Relaxed structures: Fd-3m Si(111) on P3121 BiPO4(0001)

6 cells of Si(111) on 2 of BiPO4(0001), with [1-21] along [1-210]; the film is strained by +4.5% and +4.5% in the plane and −1.8% along its normal. The learned potential PET-MAD placed the film on the substrate, for up to three pairs of terminations. DFT then relaxed up to 6 Å on each side of the interface, with the rest of the substrate held and the rest of the film rigid, and the same atoms of each slab alone.

The strained slab of Fd-3m Si(111) alone (H6Si96), relaxed in r2SCAN+rVV10:
102
Lattice="3.4763 6.0212 0 -10.429 6.0212 0 0 0 38.4" pbc="T T F"
Si -1.336 2.927 7.402
Si -4.813 4.933 7.402
Si 2.14 4.933 7.403
Si -8.289 6.941 7.402
Si -1.336 6.94 7.403
Si -4.813 8.945 7.402
Si -0.176 0.922 7.952
Si -3.652 2.929 7.953
Si -7.13 4.935 7.952
Si -0.176 4.935 7.953
Si -3.652 6.942 7.953
Si -7.129 8.95 7.953
Si -0.175 0.92 10.342
Si -3.651 2.925 10.343
Si -7.128 4.933 10.343
Si -0.175 4.933 10.343
Si -3.65 6.94 10.344
Si -7.127 8.946 10.344
Si 0.985 2.926 11.046
Si -2.493 4.932 11.046
Si -5.968 6.939 11.047
Si 0.984 6.938 11.047
Si -2.493 8.948 11.046
Si -5.969 10.954 11.046
Si 0.981 2.923 13.41
Si -2.495 4.93 13.41
Si -5.971 6.938 13.41
Si 0.981 6.938 13.41
Si -2.495 8.945 13.41
Si -5.971 10.952 13.41
Si -1.335 2.921 14.136
Si -4.811 4.928 14.136
Si 2.142 4.928 14.136
Si -8.288 6.935 14.136
Si -1.335 6.935 14.136
Si -4.811 8.942 14.136
Si -1.336 2.923 16.49
Si -4.813 4.93 16.49
Si 2.14 4.93 16.49
Si -8.289 6.938 16.49
Si -1.336 6.938 16.49
Si -4.813 8.945 16.49
Si -0.176 0.914 17.215
Si -3.652 2.921 17.215
Si -7.129 4.928 17.215
Si -0.176 4.928 17.215
Si -3.652 6.935 17.215
Si -7.129 8.942 17.215
Si -0.178 0.916 19.57
Si -3.654 2.923 19.57
Si -7.13 4.93 19.57
Si -0.178 4.93 19.57
Si -3.654 6.938 19.57
Si -7.13 8.945 19.57
Si 0.983 2.921 20.295
Si -2.494 4.928 20.295
Si -5.97 6.935 20.295
Si 0.983 6.935 20.295
Si -2.494 8.942 20.295
Si -5.97 10.949 20.295
Si 0.981 2.923 22.649
Si -2.495 4.93 22.649
Si -5.971 6.938 22.649
Si 0.981 6.938 22.649
Si -2.495 8.945 22.649
Si -5.971 10.952 22.649
Si -1.335 2.921 23.375
Si -4.811 4.928 23.375
Si 2.142 4.928 23.375
Si -8.288 6.935 23.375
Si -1.335 6.935 23.375
Si -4.811 8.942 23.375
Si -1.341 2.919 25.728
Si -4.818 4.926 25.728
Si 2.135 4.926 25.728
Si -8.294 6.933 25.728
Si -1.341 6.933 25.728
Si -4.818 8.941 25.728
Si -0.182 0.912 26.453
Si -3.658 2.919 26.453
Si -7.135 4.926 26.453
Si -0.182 4.926 26.453
Si -3.659 6.933 26.453
Si -7.135 8.94 26.453
Si -0.187 0.916 28.808
Si -3.663 2.923 28.808
Si -7.14 4.93 28.808
Si -0.187 4.93 28.808
Si -3.663 6.937 28.808
Si -7.14 8.944 28.808
Si 0.973 2.923 29.503
Si -2.503 4.93 29.503
Si -5.979 6.937 29.503
Si 0.973 6.937 29.503
Si -2.503 8.944 29.503
Si -5.979 10.951 29.503
H 0.97 2.924 30.998
H -2.506 4.931 30.998
H -5.982 6.938 30.998
H 0.97 6.938 30.998
H -2.506 8.945 30.998
H -5.982 10.952 30.998
